Relaxed structures from a DFT study of Ru(PF2)(PF3) adsorbed on Ru(0001)

They can include metastable forms and reference structures, such as a clean host or a free molecule. Learned potentials proposed many of the starting structures, and made any amorphous part.

A slab (F5P2Ru65), relaxed in rev-vdW-DF2 with the first 32 atoms held:
72
Lattice="10.8425 0 0 -5.4212 9.3898 0 0 0 25" pbc="T T F"
Ru 0 1.565 6
Ru 2.711 1.565 6
Ru 5.421 1.565 6
Ru 8.132 1.565 6
Ru -1.355 3.912 6
Ru 1.355 3.912 6
Ru 4.066 3.912 6
Ru 6.777 3.912 6
Ru -2.711 6.26 6
Ru 0 6.26 6
Ru 2.711 6.26 6
Ru 5.421 6.26 6
Ru -4.066 8.607 6
Ru -1.355 8.607 6
Ru 1.355 8.607 6
Ru 4.066 8.607 6
Ru 1.355 0.783 8.138
Ru 4.066 0.783 8.138
Ru 6.777 0.783 8.138
Ru 9.487 0.783 8.138
Ru 0 3.13 8.138
Ru 2.711 3.13 8.138
Ru 5.421 3.13 8.138
Ru 8.132 3.13 8.138
Ru -1.355 5.477 8.138
Ru 1.355 5.477 8.138
Ru 4.066 5.477 8.138
Ru 6.777 5.477 8.138
Ru -2.711 7.825 8.138
Ru 0 7.825 8.138
Ru 2.711 7.825 8.138
Ru 5.421 7.825 8.138
Ru 6.808 3.922 10.245
Ru 8.136 1.55 10.252
Ru 0.007 1.562 10.273
Ru 2.722 1.565 10.265
Ru 5.424 1.571 10.261
Ru -1.354 3.903 10.269
Ru 1.361 3.911 10.275
Ru 4.079 3.904 10.264
Ru -2.713 6.26 10.267
Ru 0.007 6.258 10.268
Ru 2.708 6.258 10.28
Ru 5.419 6.26 10.252
Ru -4.061 8.607 10.274
Ru -1.347 8.601 10.275
Ru 1.356 8.594 10.282
Ru 4.077 8.606 10.267
Ru 6.78 0.747 12.32
Ru 1.368 0.788 12.326
Ru 4.067 0.767 12.331
Ru 9.477 0.797 12.33
Ru 0.019 3.108 12.332
Ru 2.702 3.132 12.329
Ru 1.384 5.473 12.33
Ru 4.043 5.49 12.321
Ru 0.02 7.846 12.334
Ru 2.726 7.834 12.329
Ru 5.433 7.807 12.33
Ru -2.72 7.855 12.333
Ru 8.242 3.024 12.365
Ru 5.396 3.112 12.435
Ru 6.746 5.625 12.366
Ru -1.333 5.492 12.544
Ru 7.255 4.187 14.215
P 5.373 3.11 14.659
P -0.991 5.682 14.677
F 0.231 4.998 15.415
F -0.901 7.08 15.414
F 5.395 1.762 15.52
F 4.214 3.816 15.507
F -2.108 5.075 15.771

A slab (F5P2Ru65), relaxed in rev-vdW-DF2 with the first 32 atoms held:
72
Lattice="10.8425 0 0 -5.4212 9.3898 0 0 0 25" pbc="T T F"
Ru 0 1.565 6
Ru 2.711 1.565 6
Ru 5.421 1.565 6
Ru 8.132 1.565 6
Ru -1.355 3.912 6
Ru 1.355 3.912 6
Ru 4.066 3.912 6
Ru 6.777 3.912 6
Ru -2.711 6.26 6
Ru 0 6.26 6
Ru 2.711 6.26 6
Ru 5.421 6.26 6
Ru -4.066 8.607 6
Ru -1.355 8.607 6
Ru 1.355 8.607 6
Ru 4.066 8.607 6
Ru 1.355 0.783 8.138
Ru 4.066 0.783 8.138
Ru 6.777 0.783 8.138
Ru 9.487 0.783 8.138
Ru 0 3.13 8.138
Ru 2.711 3.13 8.138
Ru 5.421 3.13 8.138
Ru 8.132 3.13 8.138
Ru -1.355 5.477 8.138
Ru 1.355 5.477 8.138
Ru 4.066 5.477 8.138
Ru 6.777 5.477 8.138
Ru -2.711 7.825 8.138
Ru 0 7.825 8.138
Ru 2.711 7.825 8.138
Ru 5.421 7.825 8.138
Ru 0 1.557 10.247
Ru 1.359 3.907 10.247
Ru 2.718 1.572 10.272
Ru 5.426 1.565 10.271
Ru 8.138 1.565 10.278
Ru -1.355 3.912 10.268
Ru 4.071 3.909 10.268
Ru 6.785 3.909 10.271
Ru -2.708 6.26 10.266
Ru 0.02 6.255 10.265
Ru 2.718 6.259 10.26
Ru 5.436 6.259 10.279
Ru -4.06 8.588 10.253
Ru -1.356 8.598 10.264
Ru 1.356 8.605 10.274
Ru 4.072 8.604 10.267
Ru 4.091 0.781 12.331
Ru 6.779 0.783 12.322
Ru 9.484 0.792 12.33
Ru 5.391 3.136 12.329
Ru 8.121 3.103 12.336
Ru 4.091 5.497 12.323
Ru 6.753 5.477 12.332
Ru -2.72 7.843 12.326
Ru 0.018 7.849 12.332
Ru 2.696 7.798 12.329
Ru 5.41 7.828 12.327
Ru 1.381 0.761 12.378
Ru -0.134 3.055 12.396
Ru 2.763 3.143 12.39
Ru 1.404 5.571 12.364
Ru -1.364 5.509 12.496
Ru 1.037 3.959 14.23
P 1.709 1.793 14.374
P -1.646 5.731 14.649
F 3.052 1.48 15.219
F -2.947 5.224 15.397
F -1.537 7.126 15.389
F 0.726 1.313 15.579
F -0.608 4.965 15.688

A slab (F5P2Ru65), relaxed in rev-vdW-DF2 with the first 32 atoms held:
72
Lattice="10.8425 0 0 -5.4212 9.3898 0 0 0 25" pbc="T T F"
Ru 0 1.565 6
Ru 2.711 1.565 6
Ru 5.421 1.565 6
Ru 8.132 1.565 6
Ru -1.355 3.912 6
Ru 1.355 3.912 6
Ru 4.066 3.912 6
Ru 6.777 3.912 6
Ru -2.711 6.26 6
Ru 0 6.26 6
Ru 2.711 6.26 6
Ru 5.421 6.26 6
Ru -4.066 8.607 6
Ru -1.355 8.607 6
Ru 1.355 8.607 6
Ru 4.066 8.607 6
Ru 1.355 0.783 8.138
Ru 4.066 0.783 8.138
Ru 6.777 0.783 8.138
Ru 9.487 0.783 8.138
Ru 0 3.13 8.138
Ru 2.711 3.13 8.138
Ru 5.421 3.13 8.138
Ru 8.132 3.13 8.138
Ru -1.355 5.477 8.138
Ru 1.355 5.477 8.138
Ru 4.066 5.477 8.138
Ru 6.777 5.477 8.138
Ru -2.711 7.825 8.138
Ru 0 7.825 8.138
Ru 2.711 7.825 8.138
Ru 5.421 7.825 8.138
Ru 4.061 3.912 10.235
Ru 5.422 6.256 10.249
Ru 0.01 1.565 10.275
Ru 2.719 1.566 10.261
Ru 5.431 1.572 10.262
Ru 8.141 1.558 10.271
Ru -1.344 3.918 10.264
Ru 1.359 3.904 10.281
Ru 6.775 3.909 10.264
Ru -2.7 6.256 10.267
Ru 0.018 6.254 10.281
Ru 2.72 6.26 10.278
Ru -4.055 8.605 10.259
Ru -1.343 8.6 10.262
Ru 1.35 8.598 10.258
Ru 4.069 8.599 10.272
Ru 1.343 0.774 12.327
Ru 9.522 0.76 12.333
Ru -0.011 3.127 12.328
Ru 2.716 3.143 12.323
Ru -1.313 5.495 12.326
Ru 1.375 5.475 12.331
Ru 4.073 5.45 12.32
Ru -2.728 7.807 12.326
Ru 0.014 7.795 12.329
Ru 5.435 7.823 12.326
Ru 2.694 7.854 12.327
Ru 6.87 0.781 12.371
Ru 8.153 3.067 12.393
Ru 5.389 3.164 12.422
Ru 6.793 5.499 12.385
Ru 4.052 0.747 12.484
Ru 6.447 2.296 14.382
P 7.148 4.433 14.369
P 3.765 0.536 14.628
F -2.338 4.756 15.195
F 2.735 1.414 15.448
F -1.966 8.552 15.352
F 5.047 0.898 15.637
F 6.188 4.973 15.574

A slab (F5P2Ru65), relaxed in rev-vdW-DF2 with the first 32 atoms held:
72
Lattice="10.8425 0 0 -5.4212 9.3898 0 0 0 25" pbc="T T F"
Ru 0 1.565 6
Ru 2.711 1.565 6
Ru 5.421 1.565 6
Ru 8.132 1.565 6
Ru -1.355 3.912 6
Ru 1.355 3.912 6
Ru 4.066 3.912 6
Ru 6.777 3.912 6
Ru -2.711 6.26 6
Ru 0 6.26 6
Ru 2.711 6.26 6
Ru 5.421 6.26 6
Ru -4.066 8.607 6
Ru -1.355 8.607 6
Ru 1.355 8.607 6
Ru 4.066 8.607 6
Ru 1.355 0.783 8.138
Ru 4.066 0.783 8.138
Ru 6.777 0.783 8.138
Ru 9.487 0.783 8.138
Ru 0 3.13 8.138
Ru 2.711 3.13 8.138
Ru 5.421 3.13 8.138
Ru 8.132 3.13 8.138
Ru -1.355 5.477 8.138
Ru 1.355 5.477 8.138
Ru 4.066 5.477 8.138
Ru 6.777 5.477 8.138
Ru -2.711 7.825 8.138
Ru 0 7.825 8.138
Ru 2.711 7.825 8.138
Ru 5.421 7.825 8.138
Ru -1.341 3.911 10.246
Ru 1.368 8.593 10.247
Ru 0.002 1.56 10.267
Ru 2.712 1.561 10.275
Ru 5.428 1.566 10.272
Ru 8.122 1.571 10.265
Ru 1.369 3.909 10.279
Ru 4.069 3.908 10.274
Ru 6.781 3.912 10.269
Ru -2.704 6.254 10.265
Ru 0.001 6.256 10.264
Ru 2.719 6.252 10.276
Ru 5.428 6.257 10.279
Ru -4.063 8.606 10.266
Ru -1.35 8.602 10.267
Ru 4.07 8.604 10.263
Ru 6.66 0.699 12.346
Ru 1.376 0.778 12.331
Ru 4.061 0.777 12.335
Ru 2.725 3.121 12.333
Ru 0.026 3.151 12.329
Ru -1.361 5.464 12.329
Ru 1.351 5.482 12.327
Ru 4.071 5.477 12.332
Ru 6.784 5.486 12.332
Ru -2.712 7.822 12.327
Ru 0.01 7.833 12.327
Ru 2.706 7.799 12.331
Ru 5.429 7.812 12.33
Ru 9.536 0.748 12.422
Ru 5.425 3.11 12.364
Ru 8.147 3.264 12.383
Ru 7.715 1.873 14.294
P 9.675 0.945 14.666
F 0.029 1.751 15.362
F 4.372 9.047 15.606
F 6.318 4.412 15.907
P 7.394 3.259 16.008
F -2.229 4.149 16.458
F 6.973 2.699 17.424

A slab (F5P2Ru65), relaxed in rev-vdW-DF2 with the first 32 atoms held:
72
Lattice="10.8425 0 0 -5.4212 9.3898 0 0 0 25" pbc="T T F"
Ru 0 1.565 6
Ru 2.711 1.565 6
Ru 5.421 1.565 6
Ru 8.132 1.565 6
Ru -1.355 3.912 6
Ru 1.355 3.912 6
Ru 4.066 3.912 6
Ru 6.777 3.912 6
Ru -2.711 6.26 6
Ru 0 6.26 6
Ru 2.711 6.26 6
Ru 5.421 6.26 6
Ru -4.066 8.607 6
Ru -1.355 8.607 6
Ru 1.355 8.607 6
Ru 4.066 8.607 6
Ru 1.355 0.783 8.138
Ru 4.066 0.783 8.138
Ru 6.777 0.783 8.138
Ru 9.487 0.783 8.138
Ru 0 3.13 8.138
Ru 2.711 3.13 8.138
Ru 5.421 3.13 8.138
Ru 8.132 3.13 8.138
Ru -1.355 5.477 8.138
Ru 1.355 5.477 8.138
Ru 4.066 5.477 8.138
Ru 6.777 5.477 8.138
Ru -2.711 7.825 8.138
Ru 0 7.825 8.138
Ru 2.711 7.825 8.138
Ru 5.421 7.825 8.138
Ru 4.074 8.591 10.247
Ru 0.013 1.57 10.27
Ru 2.719 1.562 10.274
Ru 5.429 1.565 10.276
Ru 8.136 1.556 10.265
Ru -1.353 3.904 10.263
Ru 1.36 3.916 10.285
Ru 4.068 3.911 10.276
Ru 6.775 3.908 10.251
Ru 2.714 6.239 10.251
Ru -2.707 6.257 10.269
Ru 0.014 6.257 10.269
Ru 5.424 6.262 10.269
Ru -4.061 8.603 10.27
Ru -1.35 8.605 10.275
Ru 1.361 8.608 10.267
Ru 1.365 0.779 12.329
Ru 4.088 0.784 12.335
Ru 2.714 3.128 12.333
Ru 5.418 3.141 12.334
Ru 8.115 3.232 12.342
Ru -1.356 5.478 12.334
Ru 1.352 5.48 12.336
Ru 4.077 5.481 12.329
Ru 6.787 5.459 12.329
Ru -2.709 7.824 12.328
Ru -0.018 7.829 12.335
Ru 5.433 7.838 12.332
Ru 9.616 0.734 12.374
Ru 6.701 0.775 12.376
Ru -0.019 3.141 12.358
Ru 2.695 7.815 12.389
Ru 8.507 1.62 14.297
P 2.609 8.793 14.468
F 1.291 8.478 15.349
F 3.616 8.053 15.497
F 0.397 0.667 15.87
P -0.807 1.682 15.913
F 0.035 3.004 16.106
F 9.611 1.465 17.417

A slab (F5P2Ru65), relaxed in rev-vdW-DF2 with the first 32 atoms held:
72
Lattice="10.8425 0 0 -5.4212 9.3898 0 0 0 25" pbc="T T F"
Ru 0 1.565 6
Ru 2.711 1.565 6
Ru 5.421 1.565 6
Ru 8.132 1.565 6
Ru -1.355 3.912 6
Ru 1.355 3.912 6
Ru 4.066 3.912 6
Ru 6.777 3.912 6
Ru -2.711 6.26 6
Ru 0 6.26 6
Ru 2.711 6.26 6
Ru 5.421 6.26 6
Ru -4.066 8.607 6
Ru -1.355 8.607 6
Ru 1.355 8.607 6
Ru 4.066 8.607 6
Ru 1.355 0.783 8.138
Ru 4.066 0.783 8.138
Ru 6.777 0.783 8.138
Ru 9.487 0.783 8.138
Ru 0 3.13 8.138
Ru 2.711 3.13 8.138
Ru 5.421 3.13 8.138
Ru 8.132 3.13 8.138
Ru -1.355 5.477 8.138
Ru 1.355 5.477 8.138
Ru 4.066 5.477 8.138
Ru 6.777 5.477 8.138
Ru -2.711 7.825 8.138
Ru 0 7.825 8.138
Ru 2.711 7.825 8.138
Ru 5.421 7.825 8.138
Ru 1.358 3.906 10.245
Ru 0 1.56 10.25
Ru 2.718 1.571 10.271
Ru 5.426 1.564 10.271
Ru 8.139 1.565 10.278
Ru -1.353 3.91 10.269
Ru 4.072 3.909 10.267
Ru 6.785 3.909 10.271
Ru -2.711 6.261 10.264
Ru 0.02 6.256 10.264
Ru 2.717 6.26 10.261
Ru 5.436 6.259 10.279
Ru -4.061 8.589 10.253
Ru -1.355 8.598 10.264
Ru 1.356 8.605 10.274
Ru 4.072 8.605 10.269
Ru 4.093 0.779 12.33
Ru 6.779 0.781 12.322
Ru 9.485 0.795 12.331
Ru 5.393 3.136 12.328
Ru 8.122 3.102 12.335
Ru 4.092 5.497 12.324
Ru 6.751 5.478 12.332
Ru -2.722 7.843 12.324
Ru 0.018 7.848 12.332
Ru 2.695 7.797 12.329
Ru 5.411 7.828 12.327
Ru 1.381 0.761 12.376
Ru -0.126 3.063 12.409
Ru 2.761 3.147 12.388
Ru 1.401 5.558 12.362
Ru -1.369 5.51 12.485
Ru 1.067 3.968 14.253
P 1.724 1.8 14.36
P -1.66 5.708 14.637
F 3.064 1.48 15.207
F -2.841 4.993 15.412
F -1.774 7.105 15.375
F 0.739 1.352 15.579
F -0.485 5.134 15.661
